Relaxed crystal structures

RhGa6 (Ccce), relaxed in r2SCAN:
{"group": "Ccce", "origin": 1, "cell": {"a": 6.465, "b": 11.244, "c": 6.438}, "sites": [["Rh", "4a", 0, 0, 0], ["Ga", "8f", 0, 0.22, 0], ["Ga", "16i", 0.3493, 0.0877, 0.1521]]}

RhGa6 (C2/c), relaxed in r2SCAN:
{"group": "C2/c", "cell": {"a": 11.224, "b": 6.427, "c": 6.521, "beta": 94.06}, "sites": [["Rh", "4e", 0, 0.2441, 0.25], ["Ga", "8f", 0.2203, 0.2459, 0.2283], ["Ga", "8f", 0.0888, 0.5879, 0.4093], ["Ga", "8f", 0.0858, 0.8925, 0.1065]]}

Rh2Ga9 (I4/m), relaxed in r2SCAN:
{"group": "I4/m", "cell": {"a": 6.414, "c": 9.258}, "sites": [["Rh", "4e", 0, 0, 0.2539], ["Ga", "2a", 0, 0, 0], ["Ga", "16i", 0.3571, 0.1604, 0.1425]]}

RhGa8 (I4/mcm), relaxed in r2SCAN:
{"group": "I4/mcm", "cell": {"a": 6.389, "c": 15.101}, "sites": [["Rh", "4a", 0, 0, 0.25], ["Ga", "8f", 0, 0, 0.0861], ["Ga", "16l", 0.3533, 0.8533, 0.1816], ["Ga", "8h", 0.3578, 0.8578, 0]]}

RhGa8 (C2/m), relaxed in r2SCAN:
{"group": "C2/m", "cell": {"a": 9.428, "b": 9.074, "c": 7.518, "beta": 106.33}, "sites": [["Rh", "4g", 0, 0.2489, 0], ["Ga", "8j", 0.2844, 0.1574, 0.1424], ["Ga", "4i", 0.9149, 0, 0.1137], ["Ga", "4i", 0.6306, 0, 0.1241], ["Ga", "8j", 0.0816, 0.2387, 0.3546], ["Ga", "4i", 0.362, 0, 0.4426], ["Ga", "4i", 0.8568, 0, 0.4297]]}

Rh3Ga7 (Im-3m), relaxed in r2SCAN:
{"group": "Im-3m", "cell": {"a": 8.713}, "sites": [["Rh", "12e", 0.343, 0, 0], ["Ga", "12d", 0.25, 0, 0.5], ["Ga", "16f", 0.1576, 0.1576, 0.1576]]}

RhGa6 (Ccce), relaxed in PBEsol:
{"group": "Ccce", "origin": 2, "cell": {"a": 6.391, "b": 11.329, "c": 6.385}, "sites": [["Rh", "4a", 0, 0.25, 0.25], ["Ga", "8f", 0, 0.0303, 0.25], ["Ga", "16i", 0.1516, 0.1615, 0.5971]]}

ScRh2Ga9 (I4/m), relaxed in r2SCAN:
{"group": "I4/m", "cell": {"a": 6.447, "c": 9.986}, "sites": [["Sc", "2b", 0, 0, 0.5], ["Rh", "4e", 0, 0, 0.2407], ["Ga", "2a", 0, 0, 0], ["Ga", "16i", 0.3491, 0.1504, 0.1464]]}
